Relaxed point defects in GaAlP2 (I-42d)

Each is one defect in a periodic cell, named by the atoms that it adds and removes. Nearby atoms may have rearranged, and its site needn't be the most stable one. Unless it was free, the lattice is the bulk crystal's, which may come from another functional.

One interstitial Ga atom (Al12Ga13P24, charge +2, atomic moments summing to 0.6 μB), relaxed in r2SCAN:
49
Lattice="2.7327 -8.1982 -5.4672 2.7327 8.1982 -5.4672 8.1982 -2.7327 5.4672" pbc="T T T"
Ga 5.489 -2.71 -8.178
Al 8.196 0.015 -8.185
P 4.137 -4.068 -6.805
P 6.846 -1.352 -6.817
P 4.138 1.363 -6.844
Ga 2.75 -2.733 -5.452
Ga 8.205 -2.709 -5.468
Al 5.482 0.001 -5.467
Ga 2.759 -8.169 -5.445
Al 5.473 -5.449 -5.445
Ga 2.899 2.744 -5.446
P 4.121 -6.815 -4.088
P 6.849 -4.076 -4.098
P 12.342 -4.058 -4.061
P 4.114 -1.356 -4.099
P 9.598 -1.372 -4.113
P 6.822 1.396 -4.111
P 4.14 4.137 -4.059
Ga 8.218 0.019 -2.87
Al 5.422 -2.777 -2.775
Ga 2.762 -5.456 -2.731
Ga 8.133 -5.393 -2.664
Al 10.945 -2.715 -2.722
Ga 2.809 -0.061 -2.664
Al 5.494 2.751 -2.716
P 6.837 -6.828 -1.35
P 9.598 -4.102 -1.362
P 6.825 -1.372 -1.373
P 4.098 1.407 -1.368
P 9.605 1.409 -1.363
P 6.838 4.137 -1.364
P 9.571 -9.565 -1.337
P 4.106 -4.093 -1.349
P 1.38 -1.355 -1.334
Al 8.219 -8.175 0.006
Ga 5.473 -5.462 -0.006
Al 8.21 -2.834 0.015
Al 2.756 -2.723 0.011
Ga 5.347 0.018 0.023
Ga 8.222 0.016 0.002
Al 8.224 2.875 0.021
P 9.591 -6.827 1.378
P 6.816 -4.108 1.389
P 4.093 -1.368 1.405
P 9.595 -1.374 1.398
P 6.842 1.404 1.396
Al 8.276 -5.405 2.687
Ga 5.485 -2.711 2.749
Al 8.22 0.015 2.853

One interstitial Al atom (Al13Ga12P24, charge +3), loosely relaxed in r2SCAN:
49
Lattice="2.7327 -8.1982 -5.4672 2.7327 8.1982 -5.4672 8.1982 -2.7327 5.4672" pbc="T T T"
Ga 5.487 -2.706 -8.174
Al 8.193 0.014 -8.189
P 4.14 -4.064 -6.799
P 6.846 -1.352 -6.819
P 4.141 1.372 -6.843
Ga 8.209 -2.701 -5.476
Al 5.488 0.008 -5.474
Ga 2.911 2.748 -5.451
Ga 2.752 -8.162 -5.434
Al 5.465 -5.452 -5.435
Ga 2.751 -2.743 -5.438
P 4.117 -6.816 -4.082
P 6.864 -4.076 -4.105
P 12.341 -4.06 -4.057
P 9.6 -1.375 -4.111
P 4.117 -1.347 -4.101
P 6.829 1.402 -4.118
P 4.13 4.14 -4.062
Ga 8.216 0.015 -2.891
Al 5.428 -2.78 -2.777
Ga 2.768 -5.447 -2.73
Al 10.953 -2.71 -2.722
Al 5.493 2.753 -2.729
Ga 8.129 -5.384 -2.643
Ga 2.807 -0.075 -2.648
P 6.848 -6.84 -1.355
P 9.617 -4.111 -1.364
P 4.092 1.411 -1.373
P 6.83 4.14 -1.375
P 9.567 -9.572 -1.337
P 4.115 -4.086 -1.347
P 1.361 -1.352 -1.33
P 6.856 -1.354 -1.347
P 9.57 1.383 -1.339
Al 8.224 -8.182 0.01
Ga 5.485 -5.461 -0.016
Al 8.212 -2.863 0.017
Al 2.755 -2.722 0.007
Ga 5.332 0.012 0.017
Al 8.222 0.017 -0.008
Al 8.217 2.901 0.018
P 9.584 -6.83 1.387
P 6.813 -4.116 1.399
P 4.095 -1.367 1.402
P 9.563 -1.342 1.367
P 6.87 1.37 1.36
Al 8.271 -5.413 2.694
Ga 5.483 -2.709 2.746
Al 8.217 0.015 2.881

P in place of one Ga atom (Al12Ga11P25, charge +1, atomic moments summing to 0.5 μB), loosely relaxed in r2SCAN:
48
Lattice="2.7327 -8.1982 -5.4672 2.7327 8.1982 -5.4672 8.1982 -2.7327 5.4672" pbc="T T T"
Ga 5.51 -2.729 -8.205
Al 8.188 -0.045 -8.212
Ga 5.412 2.731 -8.212
P 4.095 -4.071 -6.85
P 6.818 -1.362 -6.819
P 4.093 1.366 -6.825
Al 5.454 -5.466 -5.514
Ga 8.182 -2.746 -5.47
Al 5.453 0.004 -5.45
Al 10.884 0.027 -5.452
Ga 8.19 2.724 -5.479
Al 5.501 5.43 -5.443
P 4.037 -6.888 -4.15
P 6.805 -4.115 -4.106
P 12.356 -4.04 -4.128
P 4.08 -1.373 -4.09
P 9.54 -1.368 -4.106
P 6.83 1.37 -4.098
P 4.106 4.087 -4.098
Ga 8.188 -5.463 -2.747
Al 5.456 -2.738 -2.737
Al 10.924 -2.695 -2.74
Ga 2.742 0.022 -2.731
Ga 8.184 0.001 -2.736
Al 5.473 2.727 -2.731
Al 10.909 2.735 -2.723
Ga 8.216 5.444 -2.727
P 6.808 -6.828 -1.401
P 4.094 -4.127 -1.393
P 9.565 -4.099 -1.395
P 6.83 -1.372 -1.372
P 4.109 1.361 -1.359
P 9.562 1.357 -1.364
P 6.834 4.101 -1.362
P 9.56 -9.532 -1.325
P 1.393 -1.375 -1.32
Ga 10.917 -5.451 -0.01
Al 8.205 -2.732 -0.015
Ga 5.487 0 0.001
Ga 10.926 0 0.005
Al 8.212 2.739 -0.026
P 9.545 -6.81 1.364
P 6.84 -4.102 1.36
P 4.127 -1.373 1.374
P 9.561 -1.369 1.373
P 6.846 1.381 1.372
Al 8.217 0.014 2.728
P 8.194 -2.736 5.436

P in place of one Al atom (Al31Ga32P65, charge +2), relaxed in r2SCAN:
128
Lattice="10.9309 10.9309 0 -10.9309 10.9309 0 0 10.9309 10.9344" pbc="T T T"
Al -2.728 2.728 0
Ga 0.014 5.468 0.001
Ga 5.468 5.471 0.002
Al -2.725 8.201 0.006
Al 2.745 8.193 0.009
Ga -5.465 10.946 0.001
Ga -0.001 10.933 0.023
Ga 5.469 10.922 0.003
Al -2.742 13.68 0.01
Al 2.729 13.662 0.002
Ga -0.011 16.397 0
Ga 5.467 16.393 0.001
P -9.558 12.299 1.349
P -1.365 4.085 1.383
P -4.097 6.83 1.367
P 1.366 6.838 1.367
P -6.842 9.562 1.384
P -1.366 9.565 1.376
P 4.1 9.567 1.371
P -4.098 12.301 1.366
P 1.367 12.301 1.371
P 6.849 12.296 1.385
P -6.826 15.036 1.368
P -1.363 15.03 1.371
P 4.101 15.028 1.37
P -4.1 17.767 1.367
P 1.37 17.778 1.377
P -1.363 20.499 1.35
Al -2.725 5.469 2.74
Al 2.746 5.482 2.723
Ga -5.457 8.202 2.738
Ga 0.005 8.202 2.738
Ga 5.456 8.19 2.726
Al -2.73 10.938 2.737
Al 2.731 10.931 2.737
Al -8.188 10.983 2.726
Ga -10.87 13.676 2.722
Ga -5.451 13.68 2.724
Ga -0.003 13.661 2.738
Ga 5.464 13.656 2.738
Al -2.741 16.391 2.723
Al 2.731 16.396 2.737
Ga -0.057 19.118 2.721
Al -2.732 21.814 2.732
P -1.367 6.84 4.101
P -4.093 9.566 4.101
P 1.367 9.566 4.102
P -6.812 12.3 4.094
P -1.365 12.298 4.103
P 4.096 12.299 4.102
P -4.095 15.033 4.103
P 1.371 15.025 4.099
P 6.849 15.013 4.1
P -9.56 15.051 4.098
P -1.364 17.747 4.102
P -6.831 17.767 4.105
P 4.088 17.779 4.1
P -4.112 20.497 4.101
P 1.3 20.561 4.168
P -1.292 23.169 4.173
Ga -8.183 13.677 5.407
Ga -2.744 19.116 5.412
Al -0.001 5.487 5.467
Ga -2.729 8.203 5.472
Ga 2.73 8.201 5.466
Al -5.445 10.936 5.466
Al 0.002 10.934 5.467
Al 5.447 10.932 5.469
Ga -2.728 13.663 5.466
Ga 2.733 13.662 5.472
Al -5.464 16.399 5.46
Al 0.005 16.378 5.468
Al 5.468 16.398 5.475
Ga 2.746 19.116 5.525
P 0.001 21.859 5.472
Ga -2.743 24.608 5.528
P -1.365 9.569 6.831
P -4.091 12.299 6.837
P 1.369 12.298 6.835
P -6.849 15.017 6.833
P -1.366 15.028 6.835
P 4.1 15.033 6.832
P 1.368 17.747 6.839
P -9.564 17.767 6.836
P -4.082 17.775 6.839
P 6.832 17.767 6.834
P -6.838 20.496 6.835
P 4.116 20.497 6.833
P -1.309 20.566 6.768
P -4.116 23.231 6.84
P 1.307 23.163 6.766
P -1.369 25.982 6.837
Al -0.003 8.204 8.197
Ga -2.728 10.929 8.199
Ga 2.731 10.936 8.199
Al -5.464 13.659 8.196
Al 0.007 13.664 8.199
Al 5.456 13.68 8.212
Ga -8.204 16.4 8.197
Ga -2.727 16.39 8.201
Ga 2.746 16.388 8.214
Ga 8.185 16.411 8.213
Al -5.468 19.135 8.196
Al 0.052 19.127 8.207
Al 5.478 19.125 8.212
Ga 2.743 21.804 8.215
Ga -2.747 21.921 8.218
Al -0.051 24.603 8.205
P -1.364 12.3 9.564
P -4.1 15.027 9.568
P 1.368 15.032 9.568
P -6.829 17.76 9.567
P -1.364 17.777 9.553
P 4.103 17.764 9.569
P -9.562 20.496 9.562
P -4.085 20.492 9.559
P 1.364 20.497 9.588
P 6.836 20.5 9.568
P -6.831 23.23 9.567
P -1.366 23.233 9.586
P 4.086 23.227 9.556
P 1.365 25.947 9.551
P -4.101 25.968 9.571
P -1.364 28.697 9.567
Ga 0.005 10.933 10.913
Al 2.746 13.679 10.927
Al -8.199 19.135 10.929
Al 8.191 19.124 10.927

P in place of one Ga atom (Al32Ga31P65, charge +2), relaxed in r2SCAN:
128
Lattice="10.9309 10.9309 0 -10.9309 10.9309 0 0 10.9309 10.9344" pbc="T T T"
Ga 0.004 5.485 0
Al -2.728 8.204 0.003
P -10.929 10.929 0.002
Ga -5.442 10.933 0
Ga 0.004 10.932 0
Ga 5.449 10.933 0.003
Al 2.737 13.665 0.004
Ga 0.004 16.377 0.001
Ga 5.469 16.397 0.011
Al 2.747 19.123 0.049
Al 8.191 13.674 0.051
P -9.635 12.234 1.297
P -1.294 20.563 1.304
P -1.367 4.118 1.368
P -4.097 6.836 1.365
P 1.368 6.839 1.365
P -6.811 9.564 1.367
P -1.361 9.566 1.368
P 4.098 9.565 1.37
P -4.092 12.3 1.365
P 1.368 12.3 1.364
P 6.815 12.304 1.369
P -6.843 15.015 1.368
P -1.362 15.026 1.37
P 4.103 15.033 1.37
P 1.372 17.749 1.364
P -4.085 17.777 1.369
Al -2.74 5.48 2.744
Al 2.731 5.469 2.726
Ga -0.001 8.201 2.732
Ga 5.463 8.201 2.73
Al -2.726 10.931 2.732
Al 2.734 10.938 2.731
Al 8.188 10.987 2.741
Ga -5.46 13.658 2.73
Ga 0.008 13.663 2.733
Ga 5.456 13.678 2.747
Ga 10.87 13.677 2.749
Al -2.725 16.395 2.73
Al 2.746 16.392 2.744
Ga 0.064 19.118 2.748
Ga 5.478 19.122 2.745
Al 2.744 21.811 2.738
P -1.363 6.835 4.101
P -4.095 9.567 4.1
P 1.372 9.564 4.096
P -6.845 12.295 4.084
P -1.363 12.301 4.097
P 4.101 12.299 4.102
P -9.562 15.015 4.085
P -4.093 15.026 4.1
P 1.37 15.032 4.101
P 6.833 15.036 4.102
P -6.831 17.762 4.101
P -1.363 17.779 4.087
P 4.104 17.766 4.102
P -4.081 20.495 4.085
P 1.372 20.498 4.119
P -1.372 23.23 4.119
Al 0.006 10.935 5.447
Al -0.004 5.47 5.468
Ga 2.731 8.201 5.464
Al -5.461 10.928 5.466
Al 5.47 10.944 5.466
Ga -2.724 13.658 5.468
Ga 2.749 13.68 5.457
Ga 8.188 13.679 5.479
Al -5.461 16.396 5.467
Al 0.013 16.399 5.468
Al 5.469 16.403 5.467
Ga -2.725 19.134 5.471
Ga 2.749 19.121 5.479
Ga 8.19 19.12 5.458
Al 0.001 21.865 5.486
Ga 2.732 24.587 5.468
P -1.359 9.563 6.813
P 1.372 12.304 6.817
P -6.83 15.028 6.832
P -1.362 15.017 6.849
P 4.104 15.038 6.83
P -4.093 17.763 6.836
P 1.37 17.766 6.835
P 6.834 17.763 6.835
P -6.843 20.496 6.846
P -1.367 20.497 6.838
P 4.102 20.501 6.833
P -4.096 23.23 6.835
P 1.37 23.229 6.839
P -1.362 25.964 6.832
P -4.078 12.294 6.853
P -9.56 17.779 6.852
Ga 2.751 10.993 8.186
Al 0.057 13.677 8.193
Al 5.478 13.679 8.188
Ga -2.724 16.4 8.206
Ga 2.747 16.411 8.19
Ga 8.191 16.388 8.191
Al -5.457 19.135 8.205
Al 0.006 19.134 8.202
Al 5.46 19.125 8.19
Al 10.882 19.123 8.195
Ga 8.191 21.797 8.19
Ga -2.728 21.868 8.203
Ga 2.733 21.86 8.204
Al 0 24.596 8.203
Al 5.468 24.592 8.205
Ga 2.733 27.323 8.205
P -1.294 12.227 9.634
P -4.081 15.018 9.567
P 1.372 15.052 9.565
P -6.84 17.776 9.565
P -1.363 17.768 9.568
P 4.104 17.766 9.567
P -4.092 20.499 9.567
P 1.368 20.498 9.568
P 6.817 20.493 9.573
P -9.627 20.571 9.635
P -6.809 23.234 9.566
P -1.362 23.228 9.568
P 4.1 23.229 9.568
P -4.096 25.964 9.567
P 1.37 25.958 9.568
P -1.364 28.678 9.568
Al 2.743 13.676 10.88
Ga 5.468 16.397 10.925
Al 2.734 19.134 10.93
Al 8.193 19.119 10.886
Al -2.727 24.597 10.93

Ga in place of one P atom (Al32Ga33P63, charge -2), relaxed in r2SCAN:
128
Lattice="10.9309 10.9309 0 -10.9309 10.9309 0 0 10.9309 10.9344" pbc="T T T"
Ga -0.006 5.447 -0.001
Al -8.202 8.226 0.001
Al 2.735 8.192 0
Ga -5.486 10.932 0.004
Ga -10.906 10.964 0.026
Ga -5.459 16.404 0.02
Al -2.735 19.13 0.011
P -1.388 4.118 1.375
P -4.092 6.828 1.36
P 1.367 6.828 1.363
P -6.809 9.544 1.388
P -1.364 9.565 1.371
P 4.1 9.569 1.365
Ga -9.525 12.282 1.36
P -4.102 12.299 1.368
P 1.366 12.298 1.363
P 6.836 12.302 1.363
P -1.367 15.031 1.366
P 4.097 15.033 1.371
P -6.813 15.052 1.358
P -4.093 17.769 1.369
P 1.366 17.77 1.363
P -1.387 20.478 1.354
Al -2.733 5.466 2.72
Ga -5.454 8.186 2.717
Ga 0.002 8.188 2.735
Al -8.182 10.933 2.748
Al -2.74 10.931 2.734
Al 2.734 10.932 2.736
Ga -10.885 13.637 2.685
Ga -5.48 13.669 2.734
Ga -0.003 13.666 2.735
Ga 5.473 13.665 2.734
Al -8.199 16.383 2.737
Al -2.729 16.407 2.736
Al 2.732 16.41 2.734
Ga -5.459 19.135 2.737
Ga 0.001 19.157 2.73
Al -2.707 21.87 2.732
P -1.368 6.827 4.103
P -4.1 9.56 4.102
P 1.365 9.566 4.101
P -6.801 12.296 4.131
P -1.368 12.296 4.1
P 4.097 12.301 4.101
P -4.095 15.038 4.099
P 1.369 15.031 4.099
P 6.837 15.031 4.103
P -9.573 15.051 4.117
P -6.829 17.768 4.096
P -1.362 17.77 4.099
P 4.106 17.762 4.104
P -4.096 20.506 4.099
P 1.385 20.479 4.123
P -1.376 23.257 4.105
Al 0 21.878 5.438
Ga -2.73 8.196 5.464
Al -5.458 10.94 5.475
Al -0.002 10.932 5.475
Ga -8.196 13.676 5.45
Ga -2.733 13.672 5.469
Ga 2.731 13.663 5.479
Al -10.916 16.398 5.469
Al -5.464 16.404 5.466
Al -0.002 16.403 5.466
Al 5.466 16.392 5.465
Ga -8.195 19.126 5.469
Ga -2.73 19.137 5.465
Ga 2.717 19.118 5.472
Al -5.465 21.863 5.471
Ga -2.736 24.571 5.469
P -1.375 9.564 6.832
P -4.103 12.306 6.831
P 1.362 12.297 6.841
P -6.828 15.038 6.836
P -1.361 15.033 6.832
P 4.1 15.035 6.837
P -9.565 17.764 6.835
P -4.099 17.77 6.835
P 1.361 17.764 6.836
P 6.832 17.76 6.836
P -6.836 20.5 6.832
P -1.362 20.508 6.826
P 4.101 20.489 6.83
P -4.103 23.228 6.84
P 1.37 23.234 6.829
P -1.371 25.962 6.827
Ga -2.744 10.946 8.192
Al -5.465 13.672 8.199
Al -0.005 13.662 8.224
Ga -8.195 16.405 8.2
Ga -2.731 16.4 8.198
Ga 2.715 16.403 8.196
Al -10.922 19.128 8.194
Al -5.467 19.137 8.201
Al -0.004 19.137 8.194
Al 5.462 19.128 8.203
Ga -8.206 21.857 8.224
Ga -2.736 21.86 8.199
Ga 2.734 21.864 8.189
Al -5.463 24.584 8.198
Al 0 24.6 8.19
Ga -2.731 27.32 8.202
P -1.393 12.28 9.545
P 1.378 15.053 9.548
P -9.584 20.474 9.55
P -6.812 23.235 9.546
P -4.101 15.035 9.565
P -6.833 17.771 9.571
P -1.364 17.77 9.563
P 4.102 17.758 9.566
P -4.1 20.498 9.571
P 1.372 20.497 9.566
P 6.832 20.491 9.561
P -1.366 23.234 9.566
P 4.099 23.229 9.567
P -4.105 25.965 9.568
P 1.365 25.964 9.566
P -1.371 28.696 9.563
Al -2.714 13.669 10.928
Al 2.736 13.67 10.932
Ga -5.465 16.4 10.931
Al -2.732 19.131 10.93
Ga -0.002 21.86 10.93
Ga 5.477 21.863 10.932
Al -2.742 24.598 10.933
Al 2.734 24.601 10.931
Ga -0.001 27.337 10.932
